Relaxed surfaces of Zn2AgGaS4 (I-4)

Miller indices refer to the conventional cell with roughly a = 5.5 Å, c = 10.9 Å. A slab's termination, or an adsorbate's site, needn't be the most stable one. Unless it was free, the lattice is the bulk crystal's, which may come from another functional.

A (102) slab (6 Ag, 6 Ga, 24 S and 12 Zn atoms), relaxed in r2SCAN+rVV10 with the first 16 atoms held:
48
Lattice="5.4318 0 0 0 15.4425 0 0 0 24.2721" pbc="T T F"
S 4.127 5.885 11.06
Ag 0 0.079 11.188
S 3.973 2.103 11.205
Zn 0 3.939 11.188
Zn 0 7.8 11.188
Ga 0 11.661 11.188
S 4.02 13.464 11.204
S 4.175 9.749 11.281
S 1.412 11.695 12.991
Ga 2.716 2.029 13.118
S 1.304 3.832 13.134
Ag 2.716 5.889 13.118
S 1.257 7.913 13.135
Zn 2.716 9.75 13.118
Zn 2.716 13.611 13.118
S 1.459 0.117 13.212
S 4.32 9.726 6.805
S 3.795 6.048 7.242
S 4.036 1.764 7.267
S 4.062 13.533 7.363
Ag 5.014 3.984 7.693
Zn 5.083 7.848 7.768
Zn 5.12 11.531 7.75
Ga 5.087 15.423 7.963
Ag 3.043 9.683 8.947
S 1.506 0.061 9.176
Zn 2.78 2.095 9.183
Ga 2.727 5.879 9.204
S 1.449 3.965 9.327
S 1.37 7.753 9.314
S 1.321 11.627 9.326
Zn 2.689 13.486 9.265
S 4.108 2.065 14.951
Ga 5.407 7.847 15.041
S 4.102 9.743 15.003
S 4.039 13.632 15.031
Zn 5.431 0.17 15.1
S 4.223 5.918 15.11
Zn 0.116 3.92 15.185
Ag 0.301 11.709 15.314
Zn 2.372 5.908 16.43
Zn 2.424 9.795 16.505
Ga 2.329 13.561 16.489
Ag 2.235 1.984 16.629
S 1.272 7.899 16.913
S 1.242 4.146 17.139
S 1.126 15.287 17.1
S 1.657 11.681 17.439

A (102) slab (9 Ag, 9 Ga, 36 S and 18 Zn atoms), relaxed in r2SCAN+rVV10 with the first 24 atoms held:
72
Lattice="5.4318 0 0 0 15.4425 0 0 0 30.0627" pbc="T T F"
S 1.412 11.695 12.991
Ga 2.716 2.029 13.118
S 1.304 3.832 13.134
Ag 2.716 5.889 13.118
S 1.257 7.913 13.135
Zn 2.716 9.75 13.118
Zn 2.716 13.611 13.118
S 1.459 0.117 13.212
S 4.127 2.064 14.921
Zn 0 0.118 15.048
Zn 0 3.979 15.048
Ga 0 7.839 15.048
Ag 0 11.7 15.048
S 4.175 5.927 15.142
S 4.02 9.642 15.065
S 3.973 13.724 15.066
S 1.412 7.874 16.851
S 1.304 0.011 16.995
Ag 2.716 2.068 16.978
S 1.257 4.092 16.996
Zn 2.716 5.929 16.978
Zn 2.716 9.789 16.978
Ga 2.716 13.65 16.978
S 1.459 11.738 17.072
S 4.338 9.732 6.77
S 3.784 6.045 7.231
S 4.039 1.761 7.266
S 4.042 13.531 7.376
Ag 5.01 3.987 7.7
Zn 5.069 7.85 7.747
Zn 5.113 11.532 7.752
Ga 5.077 15.414 7.972
Ag 2.996 9.691 8.861
S 1.5 0.054 9.183
Zn 2.762 2.087 9.165
Ga 2.72 5.889 9.194
S 1.447 3.97 9.327
S 1.355 7.756 9.299
S 1.3 11.623 9.336
Zn 2.683 13.47 9.293
S 4.123 5.908 11.049
Ag 5.412 0.11 11.183
S 3.957 2.125 11.19
Zn 0.002 3.969 11.184
Zn 0.006 7.82 11.19
S 4.11 9.743 11.222
Ga 5.423 11.606 11.224
S 4.046 13.449 11.211
S 4.076 13.703 18.835
Zn 0.003 0.155 18.88
Ga 0.01 4.026 18.923
S 3.974 5.783 18.948
Ag 5.382 7.826 18.888
S 3.986 9.917 18.924
Zn 5.407 11.779 18.856
S 4.179 2.097 19.015
S 1.305 0.181 20.821
S 1.381 4.052 20.765
Ga 2.67 9.85 20.816
S 1.359 11.735 20.77
Zn 2.712 2.152 20.888
S 1.488 7.914 20.87
Zn 2.801 5.917 21.01
Ag 2.965 13.696 21.174
Zn 5.076 7.907 22.205
Ga 5.033 0.114 22.284
Zn 5.122 11.789 22.282
Ag 4.93 3.973 22.428
S 3.965 9.893 22.687
S 3.824 1.833 22.9
S 3.956 6.149 22.941
S 4.383 13.67 23.246
